Relaxed point defects in C6H4B2N2SeCl6 (C2/c)

Each is one defect in a periodic cell, named by the atoms that it adds and removes. Nearby atoms may have rearranged, and its site needn't be the most stable one. Unless it was free, the lattice is the bulk crystal's, which may come from another functional.

B in place of one C atom (B9C23Cl24H16N8Se4, charge -1), loosely relaxed in r2SCAN+rVV10:
84
Lattice="1.4527 5.7457 7.7883 -1.4527 5.7457 -7.7883 -14.7851 0 -0.0784" pbc="T T T"
Cl -7.731 5.672 -6.259
C -1.535 4.68 -6.158
H -1.722 6.794 -6.095
C -2.239 5.845 -5.997
Se -10.302 6.656 -5.876
C -3.629 5.85 -5.697
C -4.343 4.69 -5.558
H -4.133 6.802 -5.564
Cl -12.954 5.665 -5.468
B -13.011 7.528 -5.372
H -5.398 4.691 -5.319
Cl -10.082 3.396 -4.192
Cl -13.536 8.087 -3.711
Cl -2.282 3.401 -2.761
Cl -9.74 9.053 -2.745
H -3.42 6.47 -2.576
B -10.599 3.957 -2.532
Cl -10.679 5.82 -2.44
N -12.073 3.52 -2.262
C -4.464 6.627 -2.325
N -4.625 9.299 -2.273
C -12.594 2.289 -2.166
H -4.858 4.533 -2.226
B -5.134 7.98 -2.162
C -5.265 5.538 -2.133
Se -13.287 4.848 -2.012
C -14.005 2.295 -1.871
N -14.512 3.532 -1.768
C -6.663 5.629 -1.806
C -6.641 8.011 -1.82
H -7.203 4.694 -1.68
N -7.145 9.247 -1.714
C -7.356 6.803 -1.646
Cl -1.059 5.866 -1.488
H -0.985 1.081 -1.428
B -1.195 4 -1.417
H -8.411 6.788 -1.398
B -8.591 9.695 -1.429
Cl -9.526 3.308 -1.195
Cl -2.041 9.152 -1.215
Cl -5.678 2.331 -0.273
Cl -13.059 8.085 -0.315
Cl -1.721 3.43 0.235
Cl -9.141 9.123 0.239
Cl -12.656 2.438 1.091
Cl -5.271 8.187 1.092
B -13.591 7.529 1.347
H -13.809 10.422 1.327
B -6.169 1.793 1.399
H -6.415 4.687 1.371
Cl -13.64 5.668 1.454
C -7.472 4.687 1.605
H -7.679 6.799 1.614
N -7.646 2.241 1.674
C -8.185 5.847 1.742
N -0.276 7.974 1.691
C -8.167 3.472 1.768
C -0.785 9.213 1.78
Se -1.51 6.658 1.941
C -9.577 5.842 2.04
N -10.088 2.226 2.149
C -9.578 3.464 2.056
H -10.093 6.792 2.137
C -2.196 9.22 2.068
C -10.281 4.678 2.202
N -2.717 7.988 2.165
Cl -4.089 5.676 2.315
H -11.34 4.677 2.425
B -4.198 7.542 2.422
Cl -5.076 2.449 2.704
Cl -12.49 8.193 2.667
Cl -1.156 3.5 3.591
Cl -4.731 8.095 4.078
B -1.761 4.045 5.26
Cl -1.78 5.926 5.343
H -9.385 6.811 5.253
H -10.644 4.708 5.521
C -10.445 6.818 5.47
C -11.158 5.659 5.624
Se -4.444 4.828 5.799
C -12.551 5.664 5.914
H -13.074 4.718 6.017
C -13.257 6.829 6.066
Cl -7.153 5.816 6.29

B in place of one C atom (B9C23Cl24H16N8Se4, charge +1), loosely relaxed in r2SCAN+rVV10:
84
Lattice="1.4527 5.7457 7.7883 -1.4527 5.7457 -7.7883 -14.7851 0 -0.0784" pbc="T T T"
Cl -7.741 5.666 -6.325
Se -10.386 6.706 -5.962
C -1.648 4.765 -5.936
H -15.435 4.703 -5.57
Cl -13.028 5.787 -5.537
C -4.601 4.466 -5.436
B -2.568 5.909 -5.374
H -5.662 4.271 -5.328
C -4.09 5.715 -5.348
H -4.784 6.534 -5.178
Cl -1.9 7.38 -4.729
Cl -10.072 3.522 -4.312
Cl -13.491 8.244 -3.778
Cl -9.729 9.114 -2.884
Cl -2.262 3.365 -2.73
B -10.555 4.077 -2.639
Cl -10.66 5.944 -2.545
N -12.023 3.62 -2.35
H -3.409 6.961 -2.258
C -12.528 2.384 -2.246
H -4.631 4.837 -2.126
Se -13.246 4.928 -2.077
C -4.479 6.957 -2.103
C -5.178 5.771 -2.03
C -5.203 8.146 -1.976
N -4.728 9.425 -2.002
C -13.928 2.369 -1.915
B -3.387 9.977 -1.871
N -14.454 3.596 -1.802
H -7.083 4.763 -1.791
C -6.584 5.726 -1.838
C -6.634 8.103 -1.805
C -7.323 6.874 -1.722
N -7.203 9.314 -1.736
H -8.398 6.856 -1.591
Cl -1.109 5.869 -1.483
B -8.71 9.737 -1.522
H -0.872 1.143 -1.404
B -1.14 4.007 -1.405
Cl -2.016 9.035 -1.406
Cl -9.441 3.413 -1.336
Cl -5.58 2.352 -0.254
Cl -13.18 8.314 -0.341
Cl -9.251 9.195 0.119
Cl -1.626 3.405 0.244
H 0.001 10.768 0.793
Cl -12.647 2.599 1.003
Cl -5.273 7.914 1.188
H -6.389 4.7 1.301
Cl -13.568 5.805 1.348
B -13.566 7.679 1.328
B -6.21 1.791 1.371
C -7.45 4.71 1.517
N -7.681 2.255 1.573
H -7.622 6.825 1.576
C -8.168 3.504 1.658
C -8.147 5.881 1.67
N -0.279 8.028 1.749
C -9.579 3.533 1.942
Se -1.392 6.571 1.936
C -0.874 9.196 1.901
N -10.115 2.31 2.045
C -9.54 5.905 1.958
C -10.266 4.754 2.1
H -10.035 6.865 2.072
N -2.7 7.823 2.226
C -2.28 9.078 2.164
B -11.595 1.908 2.329
H -11.323 4.765 2.326
Cl -3.995 5.456 2.454
B -4.145 7.306 2.514
Cl -12.441 8.313 2.622
Cl -5.21 2.437 2.773
Cl -4.684 7.873 4.172
H -9.32 6.942 5.09
H -10.543 4.805 5.396
C -10.368 6.923 5.358
C -11.057 5.753 5.525
Cl -1.807 5.952 5.685
Se -4.641 4.963 5.886
C -12.44 5.739 5.861
H -12.931 4.778 5.971
C -13.156 6.891 6.042
Cl -7.111 5.881 6.159

B in place of one C atom (B9C23Cl24H16N8Se4, atomic moments summing to 0.6 μB), loosely relaxed in r2SCAN+rVV10:
84
Lattice="1.4527 5.7457 7.7883 -1.4527 5.7457 -7.7883 -14.7851 0 -0.0784" pbc="T T T"
Cl -7.666 5.651 -6.4
C -1.491 4.646 -6.198
H -1.681 6.76 -6.198
C -2.197 5.813 -6.077
Se -10.307 6.641 -5.9
C -3.592 5.822 -5.795
H -4.101 6.777 -5.711
C -4.306 4.664 -5.624
Cl -12.916 5.655 -5.469
H -5.366 4.673 -5.406
B -12.996 7.52 -5.366
Cl -10.079 3.395 -4.167
Cl -13.518 8.077 -3.709
Cl -2.328 3.433 -2.757
Cl -9.753 9.086 -2.738
B -10.615 3.976 -2.519
H -3.476 6.416 -2.539
Cl -10.67 5.841 -2.447
N -12.093 3.547 -2.258
C -4.518 6.588 -2.287
N -4.659 9.3 -2.251
C -12.619 2.317 -2.16
H -4.959 4.502 -2.206
C -5.34 5.514 -2.1
B -5.17 7.973 -2.127
Se -13.307 4.876 -2.018
C -14.032 2.329 -1.877
N -14.538 3.567 -1.777
C -6.728 5.645 -1.763
C -6.69 8.029 -1.787
N -7.176 9.279 -1.713
H -7.298 4.727 -1.639
C -7.412 6.85 -1.595
H -1.022 1.13 -1.451
Cl -1.1 5.894 -1.484
B -1.22 4.03 -1.419
B -8.632 9.77 -1.445
H -8.465 6.844 -1.337
Cl -9.541 3.335 -1.171
Cl -2.086 9.125 -1.216
Cl -5.647 2.393 -0.284
Cl -13.026 8.036 -0.321
Cl -1.746 3.452 0.231
Cl -9.145 9.248 0.235
Cl -5.199 8.102 1.007
Cl -12.627 2.425 1.094
B -13.542 7.496 1.347
H -13.763 10.381 1.295
B -6.155 1.778 1.355
H -6.373 4.668 1.418
Cl -13.621 5.634 1.478
C -7.432 4.667 1.641
N -7.627 2.216 1.652
H -7.622 6.782 1.725
N -0.231 7.947 1.695
C -8.136 3.451 1.777
C -8.137 5.83 1.815
C -0.744 9.184 1.763
Se -1.446 6.63 1.969
C -2.157 9.19 2.046
C -9.546 3.451 2.074
C -9.529 5.828 2.113
N -10.065 2.218 2.155
C -10.241 4.666 2.247
H -10.038 6.779 2.238
N -2.672 7.956 2.173
Cl -4.096 5.656 2.422
B -4.152 7.523 2.412
H -11.299 4.664 2.477
Cl -5.047 2.383 2.7
Cl -12.445 8.17 2.658
Cl -1.232 3.487 3.603
Cl -4.759 8.166 4.004
B -1.774 4.037 5.272
H -9.411 6.834 5.277
Cl -1.842 5.914 5.396
H -10.688 4.733 5.526
C -10.473 6.844 5.484
C -11.194 5.688 5.626
Se -4.461 4.82 5.775
C -12.591 5.699 5.9
H -13.117 4.753 5.992
C -13.292 6.866 6.051
Cl -7.094 5.881 6.194
